Relaxed structures from a DFT study of HCl adsorbed on fluorinated α-Al2O3(0001), with 5.1 terminal F and 5.1 bridging F per nm²

They can include metastable forms and reference structures, such as a clean host or a free molecule. Learned potentials proposed many of the starting structures, and made any amorphous part.

A slab (Al56ClF28HO70), relaxed in r2SCAN+rVV10 with the first 42 atoms held:
156
Lattice="12.5758 0 0 -6.2879 10.891 0 0 0 28" pbc="T T F"
F 8.126 1.446 5.001
F 3.639 3.002 5.001
F -0.848 4.56 5
F 7.23 6.113 5.001
F 2.74 7.672 5
F -1.755 9.225 5
F 6.331 10.783 5
Al 0.031 0.167 6.603
Al 8.114 1.724 6.604
Al 3.624 3.28 6.603
Al -0.867 4.836 6.604
Al 7.217 6.391 6.604
Al 2.726 7.947 6.604
Al -1.766 9.503 6.603
F 8.436 0.029 7.319
F 3.944 1.585 7.319
F -0.547 3.14 7.318
F 7.538 4.697 7.318
F 3.046 6.253 7.318
F -1.444 7.808 7.318
F 6.639 9.364 7.318
O 11.106 0.622 7.385
O 1.325 1.072 7.357
O 6.614 2.178 7.385
O 9.409 2.628 7.357
O 2.123 3.734 7.385
O 4.918 4.184 7.357
O -2.368 5.29 7.385
O 0.427 5.74 7.357
O 5.716 6.846 7.385
O -4.065 7.295 7.357
O 1.225 8.402 7.385
O 4.02 8.852 7.357
O -3.267 9.957 7.385
O -0.472 10.407 7.357
Al 5.508 1.033 8.221
Al 1.017 2.589 8.221
Al 9.102 4.145 8.221
Al 4.61 5.701 8.221
Al 0.118 7.257 8.221
Al -4.372 8.813 8.221
Al 3.712 10.369 8.221
Al 2.663 0.47 8.542
Al 10.748 2.026 8.54
Al 6.255 3.581 8.543
Al 1.765 5.138 8.542
Al -2.728 6.694 8.543
Al 5.358 8.249 8.543
Al 0.865 9.804 8.544
O 4.29 0.111 9.467
O 6.813 0.525 9.487
O 9.61 0.9 9.466
O -0.204 1.669 9.46
O 2.324 2.084 9.484
O 5.119 2.456 9.468
O 7.882 3.223 9.468
O 10.406 3.639 9.488
O 0.628 4.014 9.466
O 3.392 4.778 9.469
O 5.915 5.194 9.491
O 8.713 5.568 9.469
O -1.101 6.333 9.47
O 1.424 6.749 9.489
O 4.222 7.123 9.47
O 6.986 7.886 9.469
O -3.067 8.302 9.488
O -0.273 8.678 9.471
O 2.492 9.444 9.469
O 5.015 9.862 9.484
O -4.761 10.234 9.463
Al 0.016 0.012 10.289
Al 8.098 1.565 10.291
Al 3.608 3.121 10.297
Al -0.883 4.678 10.294
Al 7.203 6.233 10.299
Al 2.71 7.789 10.296
Al -1.786 9.347 10.3
Al 5.37 1.028 10.823
Al 0.887 2.588 10.815
Al 8.971 4.143 10.82
Al 4.479 5.699 10.822
Al -0.017 7.255 10.822
Al -4.505 8.81 10.823
Al 3.581 10.364 10.819
O 11.153 0.514 11.625
O 1.099 0.939 11.627
O 6.661 2.069 11.626
O 9.187 2.484 11.648
O -0.625 3.253 11.645
O 2.172 3.629 11.629
O -2.321 5.184 11.632
O 5.766 6.74 11.639
O 1.272 8.292 11.632
O 6.55 9.471 11.631
O -3.209 9.844 11.619
O 8.357 0.137 11.65
O 3.86 1.692 11.656
O 4.697 4.042 11.651
O 7.46 4.809 11.653
O 0.205 5.599 11.652
O 2.968 6.362 11.655
O 8.29 7.155 11.663
O -1.526 7.916 11.665
O 3.797 8.708 11.651
O -0.692 10.263 11.651
Al 2.71 0.557 12.592
Al 10.821 2.121 12.568
Al 6.322 3.683 12.575
Al 1.831 5.236 12.582
Al -2.663 6.796 12.593
Al 5.431 8.356 12.581
Al 0.931 9.903 12.578
Al 12.473 0.004 12.88
Al 7.967 1.556 12.882
Al 3.474 3.113 12.89
Al -1.011 4.673 12.885
Al 7.072 6.238 12.899
Al 2.58 7.786 12.89
Al -1.922 9.342 12.897
O 6.862 0.419 13.733
O 2.366 1.981 13.738
O 10.463 3.524 13.725
O 5.968 5.089 13.738
O 1.472 6.645 13.739
O 5.069 9.76 13.729
F -4.806 10.363 13.673
F 9.532 1.012 13.807
O -0.421 1.519 13.755
F 5.043 2.57 13.807
O 7.657 3.069 13.756
F 0.553 4.124 13.8
O 3.174 4.633 13.764
F 8.641 5.659 13.808
O -1.324 6.183 13.77
F 4.145 7.237 13.81
O 6.772 7.755 13.783
O -3.025 8.206 13.767
F -0.348 8.791 13.81
O 2.274 9.301 13.762
O -2.214 10.859 13.763
Al 5.362 0.876 14.512
Al 0.866 2.422 14.519
Al 8.961 3.957 14.495
Al 4.466 5.543 14.513
Al -0.031 7.097 14.514
Al 3.569 10.21 14.509
Al -4.514 8.615 14.619
F -4.692 9.565 15.972
F 5.354 1.135 16.121
F 0.834 2.716 16.12
F 8.962 4.163 16.113
F 4.472 5.819 16.12
F -0.072 7.361 16.122
F 3.557 10.457 16.12
Cl 8.329 6.89 16.591
H -4.528 7.969 17.243

A slab (Al56ClF28HO70), relaxed in r2SCAN+rVV10 with the first 42 atoms held:
156
Lattice="12.5758 0 0 -6.2879 10.891 0 0 0 28" pbc="T T F"
F 8.126 1.446 5.001
F 3.639 3.002 5.001
F -0.848 4.56 5
F 7.23 6.113 5.001
F 2.74 7.672 5
F -1.755 9.225 5
F 6.331 10.783 5
Al 0.031 0.167 6.603
Al 8.114 1.724 6.604
Al 3.624 3.28 6.603
Al -0.867 4.836 6.604
Al 7.217 6.391 6.604
Al 2.726 7.947 6.604
Al -1.766 9.503 6.603
F 8.436 0.029 7.319
F 3.944 1.585 7.319
F -0.547 3.14 7.318
F 7.538 4.697 7.318
F 3.046 6.253 7.318
F -1.444 7.808 7.318
F 6.639 9.364 7.318
O 11.106 0.622 7.385
O 1.325 1.072 7.357
O 6.614 2.178 7.385
O 9.409 2.628 7.357
O 2.123 3.734 7.385
O 4.918 4.184 7.357
O -2.368 5.29 7.385
O 0.427 5.74 7.357
O 5.716 6.846 7.385
O -4.065 7.295 7.357
O 1.225 8.402 7.385
O 4.02 8.852 7.357
O -3.267 9.957 7.385
O -0.472 10.407 7.357
Al 5.508 1.033 8.221
Al 1.017 2.589 8.221
Al 9.102 4.145 8.221
Al 4.61 5.701 8.221
Al 0.118 7.257 8.221
Al -4.372 8.813 8.221
Al 3.712 10.369 8.221
Al 2.663 0.471 8.542
Al 10.748 2.026 8.542
Al 6.253 3.581 8.545
Al 1.765 5.138 8.543
Al -2.727 6.693 8.541
Al 5.357 8.248 8.543
Al 0.868 9.805 8.542
O 4.29 0.11 9.469
O 6.814 0.525 9.488
O 9.611 0.9 9.469
O -0.201 1.662 9.467
O 2.322 2.079 9.49
O 5.116 2.454 9.472
O 7.881 3.221 9.468
O 10.405 3.639 9.484
O 0.629 4.011 9.463
O 3.39 4.778 9.469
O 5.914 5.192 9.487
O 8.71 5.567 9.466
O -1.102 6.336 9.461
O 1.425 6.753 9.486
O 4.22 7.124 9.469
O 6.984 7.89 9.467
O -3.068 8.305 9.487
O -0.268 8.681 9.467
O 2.494 9.445 9.47
O 5.016 9.862 9.49
O -4.76 10.235 9.466
Al 0.018 0.008 10.294
Al 8.098 1.566 10.293
Al 3.603 3.122 10.307
Al -0.882 4.681 10.289
Al 7.199 6.233 10.293
Al 2.711 7.788 10.299
Al -1.78 9.345 10.293
Al 5.37 1.031 10.823
Al 0.885 2.587 10.822
Al 8.969 4.143 10.819
Al 4.47 5.694 10.825
Al -0.009 7.256 10.817
Al -4.501 8.809 10.819
Al 3.581 10.367 10.82
O 11.153 0.518 11.636
O 6.659 2.068 11.63
O 9.185 2.484 11.648
O -0.637 3.253 11.624
O 2.177 3.616 11.627
O -2.322 5.184 11.625
O 0.201 5.607 11.63
O 5.762 6.736 11.625
O 8.288 7.151 11.646
O -1.521 7.92 11.643
O 1.276 8.298 11.635
O 6.564 9.478 11.645
O -3.216 9.85 11.628
O 8.359 0.137 11.659
O 1.103 0.929 11.657
O 3.861 1.69 11.667
O 4.694 4.037 11.652
O 7.457 4.805 11.651
O 2.96 6.359 11.658
O 3.798 8.711 11.655
O -0.692 10.267 11.651
Al 2.727 0.564 12.595
Al 10.822 2.14 12.568
Al 6.314 3.682 12.577
Al 1.811 5.222 12.6
Al -2.654 6.791 12.568
Al 5.432 8.35 12.568
Al 0.93 9.903 12.583
Al 12.472 0.021 12.89
Al 7.964 1.565 12.885
Al 3.457 3.108 12.91
Al -1.003 4.675 12.881
Al 7.068 6.225 12.886
Al 2.579 7.778 12.895
Al -1.908 9.338 12.884
O 6.864 0.42 13.74
O 10.453 3.537 13.723
F 0.565 4.139 13.687
O 5.961 5.087 13.734
O 1.469 6.649 13.742
O -3.012 8.193 13.719
O 5.081 9.759 13.725
F 9.526 1.014 13.816
O -0.421 1.545 13.766
O 2.356 1.957 13.771
F 5.038 2.563 13.814
O 7.659 3.078 13.76
O 3.175 4.633 13.764
F 8.631 5.679 13.811
O -1.321 6.188 13.756
F 4.146 7.24 13.805
O 6.762 7.742 13.754
F -0.339 8.792 13.794
O 2.28 9.3 13.784
F -4.827 10.319 13.8
O -2.217 10.847 13.769
Al 5.36 0.87 14.516
Al 8.954 3.987 14.506
Al 4.461 5.541 14.516
Al -0.033 7.088 14.522
Al -4.508 8.623 14.511
Al 3.583 10.221 14.477
Al 0.872 2.381 14.637
F 0.994 3.323 15.979
F 5.341 1.124 16.125
F 8.95 4.205 16.12
F 4.463 5.836 16.118
F -0.058 7.41 16.118
F -4.463 8.74 16.134
F 3.795 10.565 16.08
H 11.783 0.245 16.437
Cl 0.464 0.567 16.589
